Relaxed surfaces of GaTaO4 (Pbcn)

Miller indices refer to the conventional cell with roughly a = 4.6 Å, b = 11.4 Å, c = 4.9 Å. A slab's termination, or an adsorbate's site, needn't be the most stable one. Unless it was free, the lattice is the bulk crystal's, which may come from another functional.

A (001) slab (12 Ga, 48 O and 12 Ta atoms), relaxed in r2SCAN:
72
Lattice="4.5045 0 0 0 11.5848 0 0 0 28.7229" pbc="T T F"
O 1.402 0.877 7.345
O 0.85 6.67 7.345
O 1.854 3.701 7.372
O 0.399 9.493 7.372
Ga 1.87 5.354 8.1
Ga 0.382 11.146 8.1
Ta 2.256 2.163 8.41
Ta 4.5 7.956 8.41
O 3.613 0.74 8.905
O 3.144 6.533 8.905
O 3.602 3.467 9.194
O 3.155 9.259 9.194
O 1.194 2.193 9.936
O 1.174 5.123 9.874
O 1.058 7.985 9.936
O 1.078 10.916 9.874
Ga 4.493 0.766 10.67
Ga 2.264 6.559 10.67
Ta 0 3.867 10.765
Ta 2.252 9.659 10.765
O 3.335 5.145 11.527
O 3.422 10.938 11.527
O 3.53 2.206 11.572
O 3.227 7.999 11.572
O 1.105 0.687 12.316
O 1.281 3.576 12.314
O 1.147 6.479 12.316
O 0.971 9.369 12.314
Ta 2.25 1.965 13.142
Ta 0.002 7.758 13.142
Ga 2.264 5.032 13.157
Ga 4.493 10.825 13.157
O 3.432 0.695 13.967
O 3.329 3.592 13.995
O 3.325 6.487 13.967
O 3.428 9.384 13.995
O 1.076 2.2 14.728
O 1.176 7.993 14.728
O 1.179 5.097 14.756
O 1.073 10.89 14.756
Ga 0.012 0.76 15.566
Ta 4.503 3.827 15.581
Ga 2.24 6.552 15.566
Ta 2.254 9.62 15.581
O 3.533 2.216 16.409
O 3.357 5.106 16.407
O 3.223 8.009 16.409
O 3.399 10.898 16.407
O 1.083 0.647 17.196
O 1.278 3.586 17.151
O 1.169 6.439 17.196
O 0.974 9.379 17.151
Ta 2.252 1.926 17.958
Ta 0 7.718 17.958
Ga 2.24 5.026 18.052
Ga 0.012 10.819 18.052
O 3.426 0.669 18.849
O 3.446 3.599 18.787
O 3.33 6.461 18.849
O 3.311 9.392 18.787
O 1.349 2.325 19.529
O 0.903 8.118 19.529
O 1.36 5.052 19.818
O 0.892 10.844 19.818
Ta 0.004 3.629 20.313
Ta 2.248 9.422 20.313
Ga 4.123 0.439 20.623
Ga 2.634 6.231 20.623
O 4.106 2.092 21.351
O 3.654 4.915 21.378
O 2.651 7.884 21.351
O 3.103 10.708 21.378

A (010) slab (4 Ga, 16 O and 4 Ta atoms), relaxed in r2SCAN:
24
Lattice="4.5045 0 0 0 4.8509 0 0 0 25.0967" pbc="T T F"
O 1.037 2.587 7.398
O 3.468 4.69 7.398
Ga 2.252 1.213 7.721
Ta 0 3.638 8.599
O 1.26 0.275 8.996
O 3.245 2.151 8.996
O 1.017 2.756 10.308
O 3.488 4.52 10.308
Ta 2.252 1.213 10.64
Ga 0 3.638 11.714
O 1.088 0.392 11.887
O 3.416 2.033 11.887
O 1.088 2.818 13.21
O 3.416 4.459 13.21
Ga 0 1.213 13.382
Ta 2.252 3.638 14.457
O 1.017 0.331 14.788
O 3.488 2.095 14.788
O 1.26 2.7 16.101
O 3.245 4.576 16.101
Ta 0 1.213 16.497
Ga 2.252 3.638 17.376
O 1.037 0.161 17.699
O 3.468 2.264 17.699

A (110) slab (12 Ga, 48 O and 12 Ta atoms), relaxed in r2SCAN:
72
Lattice="4.8509 0 0 0 12.4298 0 0 0 27.1691" pbc="T T F"
O 1.352 4.015 7.159
O 1.073 10.23 7.159
O 0.702 0.576 7.765
O 1.724 6.791 7.765
Ga 1.213 2.319 7.897
Ga 1.212 8.534 7.897
O 2.9 2.047 8.563
O 4.376 8.261 8.563
Ta 1.381 5.177 8.663
Ta 1.045 11.392 8.663
O 0.368 3.337 9.267
O 2.058 9.552 9.267
O 2.89 4.606 9.614
O 4.387 10.821 9.614
Ta 3.655 2.594 10.141
Ta 3.621 8.809 10.141
O 0.375 5.953 10.161
O 2.05 12.168 10.161
O 4.491 0.973 10.667
O 2.785 7.187 10.667
Ga 3.674 5.487 11.206
Ga 3.602 11.702 11.206
O 2.061 2.449 11.343
O 0.364 8.664 11.343
Ga 1.217 0.694 11.746
O 4.447 3.795 11.719
Ga 1.209 6.909 11.746
O 2.829 10.01 11.719
O 2.026 5.153 12.211
O 0.4 11.368 12.211
O 2.825 0.258 12.726
O 4.451 6.473 12.726
Ta 1.195 3.554 12.872
Ta 1.23 9.768 12.872
O 0.355 1.679 13.217
O 2.071 7.894 13.217
O 2.78 2.903 13.952
O 4.496 9.118 13.952
Ta 3.62 1.029 14.297
Ta 3.656 7.244 14.297
O 0.4 4.325 14.443
O 2.026 10.54 14.443
O 2.825 5.644 14.958
O 4.451 11.859 14.958
Ga 3.642 3.888 15.423
Ga 3.634 10.103 15.423
O 2.021 0.788 15.45
O 0.404 7.003 15.45
O 4.487 2.133 15.826
O 2.79 8.348 15.826
Ga 1.177 5.31 15.963
Ga 1.249 11.525 15.963
O 2.066 3.61 16.503
O 0.36 9.825 16.503
Ta 1.23 1.988 17.028
O 4.475 4.845 17.008
Ta 1.196 8.203 17.028
O 2.801 11.059 17.008
O 1.961 6.191 17.555
O 0.464 12.406 17.555
O 2.793 1.245 17.902
O 4.483 7.46 17.902
Ta 3.47 5.621 18.506
Ta 3.806 11.835 18.506
O 0.475 2.536 18.606
O 1.951 8.751 18.606
Ga 3.639 2.263 19.272
Ga 3.638 8.478 19.272
O 3.127 4.007 19.405
O 4.149 10.222 19.405
O 3.778 0.567 20.01
O 3.499 6.782 20.01

A (111) slab (16 Ga, 64 O and 16 Ta atoms), relaxed in r2SCAN:
96
Lattice="6.6198 0 0 3.0652 12.0459 0 0 0 28.3416" pbc="T T F"
O 3.693 2.707 7.268
O 8.709 10.117 8.035
O 3.718 5.355 8.297
O 5.935 0.926 8.442
O 6.566 8.564 8.464
Ta 3.553 3.549 8.762
O 1.458 3.748 8.839
Ga 8.41 8.477 8.87
O 3.781 8.246 8.99
Ga 6.735 2.409 9.059
O 5.614 3.84 9.282
Ta 5.242 9.479 9.337
O 6.521 11.177 9.264
Ta 8.535 11.402 9.341
O 8.292 6.618 9.435
O 4.023 11.12 9.568
Ta 7.024 5.226 9.829
Ga 3.698 6.426 9.787
O 3.46 1.844 10.034
Ga 2.217 0.384 10.108
O 5.608 6.419 10.233
O 8.451 9.422 10.552
O 0.856 1.762 10.653
O 3.506 4.784 10.934
O 5.592 9.16 11.127
O 5.33 0.082 11.255
O 7.392 4.542 11.497
O 3.545 7.467 11.612
Ga 4.044 1.436 11.823
O 5.706 11.941 11.872
Ga 5.433 7.408 12.043
O 5.325 2.888 12.164
O 7.399 7.271 12.219
Ta 8.782 8.615 12.247
Ta 0.684 2.531 12.458
O 2.659 2.731 12.545
O 3.53 10.179 12.6
Ta 3.917 4.369 12.695
O 5.351 5.655 12.886
O 7.487 10.098 12.987
Ta 5.51 10.366 12.992
Ga 8.824 11.533 13.019
Ga 7.243 5.54 13.227
O 0.472 0.927 13.369
O 2.555 5.493 13.479
O 4.418 0.831 13.697
O 5.401 8.476 13.66
O 7.188 3.755 14.03
O 2.497 8.291 14.311
O 5.267 11.214 14.644
O 4.284 3.57 14.682
O 7.13 6.553 14.863
O 9.213 11.119 14.972
Ga 2.442 6.505 15.114
Ga 0.861 0.513 15.323
Ta 4.175 1.68 15.349
O 2.198 1.948 15.355
O 4.334 6.391 15.455
Ta 5.768 7.677 15.646
O 6.155 1.867 15.741
O 7.026 9.315 15.797
Ta 9.001 9.515 15.884
Ta 0.903 3.431 16.094
O 2.286 4.774 16.122
O 4.36 9.158 16.177
Ga 4.252 4.638 16.298
O 3.979 0.105 16.47
Ga 5.641 10.61 16.519
O 6.14 4.579 16.729
O 2.293 7.504 16.844
O 4.355 11.964 17.087
O 4.093 2.886 17.214
O 6.179 7.262 17.408
O 8.829 10.284 17.689
O 1.234 2.624 17.79
O 4.077 5.627 18.108
Ga 7.468 11.662 18.234
O 6.225 10.202 18.308
Ta 2.661 6.82 18.512
Ga 5.987 5.62 18.554
O 5.662 0.926 18.773
O 1.393 5.428 18.907
Ta 1.15 0.644 19.001
Ta 4.443 2.567 19.005
O 3.164 0.869 19.078
O 4.071 8.206 19.059
Ga 2.95 9.636 19.283
O 5.904 3.799 19.351
Ga 1.275 3.569 19.472
O 8.227 8.298 19.503
Ta 6.132 8.497 19.579
O 3.119 3.482 19.877
O 3.75 11.12 19.9
O 5.967 6.691 20.045
O 0.976 1.929 20.307
O 5.992 9.339 21.074
